Relaxed structures from a DFT study of one Ga atom on free-standing monolayer 1H-TaS2 with two S vacancies, one in each face and as close as they can be

They can include metastable forms and reference structures, such as a clean host or a free molecule. Learned potentials proposed many of the starting structures, and made any amorphous part.

A slab (GaS30Ta16), relaxed in rev-vdW-DF2:
47
Lattice="13.3021 0 0 -6.6511 11.52 0 0 0 17" pbc="T T F"
S 3.276 0.04 6.585
S 6.69 0.019 6.587
S 1.667 2.825 6.588
S 11.667 2.82 6.607
S 4.991 2.887 6.616
S 8.349 2.881 6.601
S -3.299 5.782 6.555
S 0.029 5.773 6.604
S 3.357 5.79 6.596
S 6.662 5.8 6.6
S -1.635 8.656 6.606
S 8.274 8.703 6.608
S 10.078 0.033 6.671
S 1.716 8.669 6.652
S 5.063 8.716 6.677
Ta 1.61 0.927 8.115
Ta 9.976 3.9 8.15
Ta -3.321 9.628 8.15
Ta 5.032 0.946 8.153
Ta 8.308 0.985 8.178
Ta 11.729 0.981 8.195
Ta 0.018 3.82 8.154
Ta 3.336 3.876 8.156
Ta 6.692 3.866 8.154
Ta -1.659 6.713 8.158
Ta 1.699 6.707 8.178
Ta 5.004 6.7 8.186
Ta 8.362 6.691 8.15
Ta 0.016 9.645 8.175
Ta 3.38 9.639 8.234
Ta 6.715 9.679 8.193
S 3.255 0.04 9.693
S 1.654 2.804 9.697
S -1.643 2.852 9.725
S 4.989 2.883 9.696
S 8.343 2.904 9.725
S 0.013 5.761 9.722
S 6.683 5.781 9.73
S 1.668 8.644 9.742
S -5.005 8.678 9.719
S -1.656 8.652 9.714
S 6.657 0.027 9.753
S 9.971 0.021 9.829
S -3.304 5.777 9.75
S 3.345 5.757 9.754
S 4.999 8.636 9.827
Ga 5.702 10.978 10.445

A slab (GaS30Ta16, net moment 1.2 μB), relaxed in rev-vdW-DF2:
47
Lattice="13.3021 0 0 -6.6511 11.52 0 0 0 17" pbc="T T F"
S 3.331 5.743 6.348
S 9.975 5.745 6.338
S -0.001 11.506 6.332
S 3.259 0.011 6.369
S 10.041 0.014 6.364
S 1.648 2.797 6.38
S 11.653 2.8 6.377
S 4.972 2.857 6.382
S 8.331 2.856 6.375
S 0.004 5.739 6.377
S 6.651 5.769 6.391
S -1.659 8.625 6.366
S 1.667 8.625 6.366
S 5.049 8.679 6.371
S 8.255 8.681 6.374
Ta 1.586 0.885 7.901
Ta 5.033 0.928 7.929
Ta 8.276 0.93 7.926
Ta 11.72 0.885 7.891
Ta -0.001 3.792 7.927
Ta 6.665 3.816 7.936
Ta 3.338 3.856 7.931
Ta 9.965 3.861 7.926
Ta -1.683 6.693 7.927
Ta 1.687 6.698 7.928
Ta 4.96 6.696 7.932
Ta 8.357 6.69 7.93
Ta -3.333 9.591 7.918
Ta 0.008 9.612 7.924
Ta 3.349 9.602 7.916
Ta 6.653 9.697 7.908
S 3.235 0.009 9.47
S 10.071 0.01 9.468
S 1.644 2.803 9.498
S 11.656 2.801 9.493
S 4.973 2.852 9.486
S 8.334 2.85 9.488
S 0.003 5.74 9.481
S 3.329 5.747 9.516
S 9.977 5.745 9.521
S 6.652 5.773 9.478
S -1.665 8.63 9.481
S 1.673 8.631 9.482
S 5.051 8.699 9.472
S 8.252 8.696 9.469
S 0.003 11.503 9.525
Ga -0.015 0.911 10.668

A slab (GaS30Ta16), relaxed in rev-vdW-DF2:
47
Lattice="13.3021 0 0 -6.6511 11.52 0 0 0 17" pbc="T T F"
S 3.252 0.003 6.61
S 10.04 0.006 6.608
S 8.331 2.849 6.602
S 4.957 2.851 6.602
S 3.316 5.717 6.597
S 9.978 5.716 6.588
S 6.646 5.754 6.62
S -1.664 8.609 6.606
S 1.664 8.61 6.604
S 5.038 8.665 6.588
S 8.253 8.664 6.587
S -0.006 11.486 6.555
S 1.634 2.778 6.676
S 11.661 2.775 6.67
S 0 5.702 6.653
Ta 6.652 9.663 8.117
Ta 1.626 0.865 8.194
Ta 5.04 0.934 8.152
Ta 8.258 0.932 8.151
Ta 11.664 0.871 8.194
Ta -0.007 3.774 8.233
Ta 3.348 3.836 8.187
Ta 6.65 3.788 8.156
Ta 9.953 3.831 8.179
Ta -1.697 6.685 8.175
Ta 1.692 6.697 8.179
Ta 4.961 6.697 8.158
Ta 8.348 6.692 8.155
Ta -3.348 9.58 8.152
Ta 0.006 9.602 8.159
Ta 3.35 9.593 8.155
S 4.985 2.843 9.732
S 8.309 2.843 9.727
S -0.001 5.753 9.741
S 6.648 5.757 9.695
S -1.671 8.628 9.716
S 1.667 8.629 9.723
S 5.049 8.687 9.699
S 8.243 8.682 9.696
S -3.367 11.516 9.719
S 3.359 11.517 9.724
S 1.67 2.872 9.828
S 11.619 2.873 9.829
S 3.337 5.745 9.755
S 9.956 5.74 9.755
S -0.005 11.494 9.753
Ga -0.007 1.091 10.445
